Relaxed structures from a DFT study of CHCCH adsorbed on Mo(321)

They can include metastable forms and reference structures, such as a clean host or a free molecule. Learned potentials proposed many of the starting structures, and made any amorphous part.

A slab (C3H2Mo66), relaxed in rev-vdW-DF2 with the first 30 atoms held:
71
Lattice="9.9571 0 0 -1.9914 11.1768 0 0 0 25" pbc="T T F"
Mo 0 0 6
Mo 7.966 1.863 6
Mo 5.974 3.726 6
Mo 3.983 5.588 6
Mo 1.991 7.451 6
Mo 0 9.314 6
Mo 2.987 0.532 6.841
Mo 0.996 2.395 6.841
Mo 8.961 4.258 6.841
Mo 6.97 6.121 6.841
Mo 4.978 7.983 6.841
Mo 2.987 9.846 6.841
Mo 5.974 1.065 7.683
Mo 3.983 2.927 7.683
Mo 1.991 4.79 7.683
Mo 0 6.653 7.683
Mo 7.966 8.516 7.683
Mo 5.974 10.379 7.683
Mo 8.961 1.597 8.525
Mo 6.97 3.46 8.525
Mo 4.978 5.322 8.525
Mo 2.987 7.185 8.525
Mo 0.996 9.048 8.525
Mo -0.996 10.911 8.525
Mo 3.983 0.266 9.366
Mo 1.991 2.129 9.366
Mo 0 3.992 9.366
Mo 7.966 5.854 9.366
Mo 5.974 7.717 9.366
Mo 3.983 9.58 9.366
Mo 6.984 0.786 10.21
Mo 4.993 2.652 10.197
Mo 2.995 4.527 10.211
Mo 1.016 6.377 10.217
Mo -0.966 8.242 10.228
Mo 6.995 10.113 10.206
Mo 8.004 3.161 11.046
Mo 6.021 5.044 11.049
Mo 0.036 1.302 11.071
Mo 4.019 6.889 11.082
Mo 2.036 8.736 11.1
Mo 0.051 10.615 11.077
Mo 3.01 1.857 11.934
Mo 1.012 3.717 11.89
Mo -0.964 5.578 11.906
Mo 7.028 7.46 11.874
Mo 5.011 9.285 11.923
Mo 3.01 11.15 11.926
Mo 6.039 2.359 12.733
Mo 4.102 4.208 12.742
Mo 7.986 0.506 12.763
Mo 0.026 7.987 12.786
Mo 7.991 9.843 12.775
Mo 1.993 6.09 12.86
Mo 6.976 4.816 13.431
Mo 0.961 1.091 13.491
Mo 8.891 2.917 13.497
Mo 4.988 6.69 13.54
Mo 0.989 10.387 13.498
Mo 2.977 8.521 13.577
Mo 3.95 1.714 14.23
Mo 7.905 7.192 14.215
Mo 5.981 9.035 14.235
Mo 3.948 10.921 14.227
Mo 1.728 3.474 14.291
Mo -0.148 5.26 14.266
C 3.354 5.229 14.473
C 3.143 6.622 14.797
C 3.724 3.919 14.987
H 4.422 3.889 15.841
H 2.848 6.873 15.829

A slab (C3H2Mo66), relaxed in rev-vdW-DF2 with the first 30 atoms held:
71
Lattice="9.9571 0 0 -1.9914 11.1768 0 0 0 25" pbc="T T F"
Mo 0 0 6
Mo 7.966 1.863 6
Mo 5.974 3.726 6
Mo 3.983 5.588 6
Mo 1.991 7.451 6
Mo 0 9.314 6
Mo 2.987 0.532 6.841
Mo 0.996 2.395 6.841
Mo 8.961 4.258 6.841
Mo 6.97 6.121 6.841
Mo 4.978 7.983 6.841
Mo 2.987 9.846 6.841
Mo 5.974 1.065 7.683
Mo 3.983 2.927 7.683
Mo 1.991 4.79 7.683
Mo 0 6.653 7.683
Mo 7.966 8.516 7.683
Mo 5.974 10.379 7.683
Mo 8.961 1.597 8.525
Mo 6.97 3.46 8.525
Mo 4.978 5.322 8.525
Mo 2.987 7.185 8.525
Mo 0.996 9.048 8.525
Mo -0.996 10.911 8.525
Mo 3.983 0.266 9.366
Mo 1.991 2.129 9.366
Mo 0 3.992 9.366
Mo 7.966 5.854 9.366
Mo 5.974 7.717 9.366
Mo 3.983 9.58 9.366
Mo 6.994 0.785 10.206
Mo 4.987 2.659 10.218
Mo 3.007 4.515 10.201
Mo 1.007 6.379 10.227
Mo -0.972 8.242 10.227
Mo 6.994 10.1 10.218
Mo 8.017 3.166 11.047
Mo 4.006 6.899 11.045
Mo 0.05 1.298 11.075
Mo 6.012 5.032 11.055
Mo 2.028 8.755 11.073
Mo 0.042 10.618 11.079
Mo 3.027 1.847 11.914
Mo 1.036 3.714 11.896
Mo -0.95 5.584 11.904
Mo 6.991 7.411 11.928
Mo 5.013 9.296 11.913
Mo 3.015 11.14 11.907
Mo 6.042 2.321 12.735
Mo 8.018 0.517 12.765
Mo 4.023 4.281 12.804
Mo 2.019 6.12 12.757
Mo 0.015 7.999 12.802
Mo 7.995 9.81 12.778
Mo 1.02 1.074 13.498
Mo 8.952 2.93 13.481
Mo 6.979 4.681 13.494
Mo 2.968 8.525 13.498
Mo 0.983 10.389 13.499
Mo 4.929 6.748 13.567
Mo -0.037 5.304 14.219
Mo 5.943 9.121 14.247
Mo 3.955 10.898 14.239
Mo 4.045 1.655 14.252
Mo 1.882 3.476 14.251
Mo 7.806 7.09 14.251
C 5.121 4.651 14.67
C 4.061 3.713 15.017
C 5.958 5.67 15.202
H 3.37 4.159 15.794
H 6.113 5.781 16.282

A slab (C3H2Mo66), relaxed in rev-vdW-DF2 with the first 30 atoms held:
71
Lattice="9.9571 0 0 -1.9914 11.1768 0 0 0 25" pbc="T T F"
Mo 0 0 6
Mo 7.966 1.863 6
Mo 5.974 3.726 6
Mo 3.983 5.588 6
Mo 1.991 7.451 6
Mo 0 9.314 6
Mo 2.987 0.532 6.841
Mo 0.996 2.395 6.841
Mo 8.961 4.258 6.841
Mo 6.97 6.121 6.841
Mo 4.978 7.983 6.841
Mo 2.987 9.846 6.841
Mo 5.974 1.065 7.683
Mo 3.983 2.927 7.683
Mo 1.991 4.79 7.683
Mo 0 6.653 7.683
Mo 7.966 8.516 7.683
Mo 5.974 10.379 7.683
Mo 8.961 1.597 8.525
Mo 6.97 3.46 8.525
Mo 4.978 5.322 8.525
Mo 2.987 7.185 8.525
Mo 0.996 9.048 8.525
Mo -0.996 10.911 8.525
Mo 3.983 0.266 9.366
Mo 1.991 2.129 9.366
Mo 0 3.992 9.366
Mo 7.966 5.854 9.366
Mo 5.974 7.717 9.366
Mo 3.983 9.58 9.366
Mo 6.978 0.803 10.226
Mo 4.987 2.646 10.193
Mo 3.006 4.524 10.229
Mo 1.02 6.384 10.21
Mo -0.979 8.244 10.21
Mo 6.992 10.113 10.213
Mo 0.037 1.317 11.073
Mo 8.007 3.167 11.069
Mo 6.013 5.019 11.077
Mo 4.026 6.894 11.067
Mo 2.031 8.753 11.067
Mo 0.039 10.622 11.07
Mo 3.012 1.863 11.877
Mo 1.052 3.703 11.885
Mo -0.954 5.552 11.909
Mo 7.005 7.447 11.9
Mo 5.014 9.286 11.897
Mo 3 11.152 11.915
Mo 8.015 0.459 12.755
Mo 5.983 2.388 12.803
Mo 4.001 4.23 12.76
Mo 2.005 6.115 12.781
Mo 0.016 7.962 12.755
Mo 7.994 9.839 12.768
Mo 0.995 1.096 13.484
Mo 6.961 4.889 13.514
Mo 4.943 6.681 13.489
Mo 2.948 8.496 13.486
Mo 0.986 10.396 13.47
Mo 8.915 2.923 13.556
Mo 1.966 3.419 14.229
Mo -0.009 5.311 14.221
Mo 7.958 7.184 14.217
Mo 5.926 9.044 14.239
Mo 3.999 10.889 14.262
Mo 3.892 1.596 14.352
C 7.094 2.986 14.722
C 6.247 1.856 14.92
H 6.784 3.861 15.391
C 5.42 1.177 15.804
H 5.447 1.217 16.897

A slab (C3H2Mo66), relaxed in rev-vdW-DF2 with the first 30 atoms held:
71
Lattice="9.9571 0 0 -1.9914 11.1768 0 0 0 25" pbc="T T F"
Mo 0 0 6
Mo 7.966 1.863 6
Mo 5.974 3.726 6
Mo 3.983 5.588 6
Mo 1.991 7.451 6
Mo 0 9.314 6
Mo 2.987 0.532 6.841
Mo 0.996 2.395 6.841
Mo 8.961 4.258 6.841
Mo 6.97 6.121 6.841
Mo 4.978 7.983 6.841
Mo 2.987 9.846 6.841
Mo 5.974 1.065 7.683
Mo 3.983 2.927 7.683
Mo 1.991 4.79 7.683
Mo 0 6.653 7.683
Mo 7.966 8.516 7.683
Mo 5.974 10.379 7.683
Mo 8.961 1.597 8.525
Mo 6.97 3.46 8.525
Mo 4.978 5.322 8.525
Mo 2.987 7.185 8.525
Mo 0.996 9.048 8.525
Mo -0.996 10.911 8.525
Mo 3.983 0.266 9.366
Mo 1.991 2.129 9.366
Mo 0 3.992 9.366
Mo 7.966 5.854 9.366
Mo 5.974 7.717 9.366
Mo 3.983 9.58 9.366
Mo 6.988 0.789 10.209
Mo 4.997 2.658 10.216
Mo 3.007 4.519 10.227
Mo 1.018 6.369 10.219
Mo -0.974 8.242 10.207
Mo 6.989 10.095 10.215
Mo 6.001 5.036 11.046
Mo 0.037 1.308 11.063
Mo 8.002 3.172 11.059
Mo 4.022 6.885 11.067
Mo 2.03 8.756 11.071
Mo 0.035 10.619 11.068
Mo 3.017 1.837 11.905
Mo 1.039 3.707 11.919
Mo -0.963 5.594 11.927
Mo 6.992 7.439 11.919
Mo 4.991 9.285 11.909
Mo 3.017 11.156 11.892
Mo 0.097 7.957 12.746
Mo 7.984 0.523 12.752
Mo 5.996 2.398 12.766
Mo 4.018 4.257 12.768
Mo 2.075 6.113 12.782
Mo 7.972 9.839 12.774
Mo 0.958 1.071 13.489
Mo 8.959 2.88 13.464
Mo 6.983 4.726 13.531
Mo 2.985 8.564 13.481
Mo 0.944 10.397 13.492
Mo 5.044 6.65 13.614
Mo 3.947 1.564 14.21
Mo 1.958 3.447 14.212
Mo -0.118 5.282 14.249
Mo 3.943 10.921 14.222
Mo 8.002 7.359 14.28
Mo 5.868 9.125 14.279
C 6.614 6.073 15.181
C 7.898 5.43 15.437
C 6.052 7.354 15.542
H 8.132 5.067 16.452
H 5.857 7.564 16.608

A slab (C3H2Mo66), relaxed in rev-vdW-DF2 with the first 30 atoms held:
71
Lattice="9.9571 0 0 -1.9914 11.1768 0 0 0 25" pbc="T T F"
Mo 0 0 6
Mo 7.966 1.863 6
Mo 5.974 3.726 6
Mo 3.983 5.588 6
Mo 1.991 7.451 6
Mo 0 9.314 6
Mo 2.987 0.532 6.841
Mo 0.996 2.395 6.841
Mo 8.961 4.258 6.841
Mo 6.97 6.121 6.841
Mo 4.978 7.983 6.841
Mo 2.987 9.846 6.841
Mo 5.974 1.065 7.683
Mo 3.983 2.927 7.683
Mo 1.991 4.79 7.683
Mo 0 6.653 7.683
Mo 7.966 8.516 7.683
Mo 5.974 10.379 7.683
Mo 8.961 1.597 8.525
Mo 6.97 3.46 8.525
Mo 4.978 5.322 8.525
Mo 2.987 7.185 8.525
Mo 0.996 9.048 8.525
Mo -0.996 10.911 8.525
Mo 3.983 0.266 9.366
Mo 1.991 2.129 9.366
Mo 0 3.992 9.366
Mo 7.966 5.854 9.366
Mo 5.974 7.717 9.366
Mo 3.983 9.58 9.366
Mo 6.996 0.788 10.232
Mo 5 2.652 10.21
Mo 3.003 4.518 10.206
Mo 1.015 6.375 10.204
Mo -0.975 8.247 10.228
Mo 6.987 10.104 10.208
Mo 0.04 1.292 11.094
Mo 8.002 3.166 11.071
Mo 6.006 5.02 11.061
Mo 4.015 6.892 11.06
Mo 2.033 8.767 11.067
Mo 0.036 10.634 11.086
Mo 3.046 1.859 11.889
Mo 1.032 3.715 11.902
Mo -0.967 5.56 11.909
Mo 6.991 7.41 11.899
Mo 5.011 9.304 11.918
Mo 3.026 11.169 11.9
Mo 0.09 7.928 12.747
Mo 8.003 0.54 12.824
Mo 6.016 2.386 12.788
Mo 4.009 4.238 12.761
Mo 2.022 6.104 12.769
Mo 7.943 9.764 12.781
Mo 8.909 3.041 13.506
Mo 6.898 4.799 13.512
Mo 4.963 6.649 13.49
Mo 2.98 8.503 13.468
Mo 0.956 1.202 13.595
Mo 0.893 10.371 13.563
Mo 3.968 1.593 14.214
Mo 1.969 3.46 14.237
Mo -0.045 5.29 14.246
Mo 7.968 7.169 14.228
Mo 3.853 10.889 14.229
Mo 5.806 9.041 14.252
C -0.679 9.034 14.54
C -1.05 10.441 14.563
C 7.545 10.989 14.607
H -0.816 8.467 15.526
H 6.985 10.959 15.557
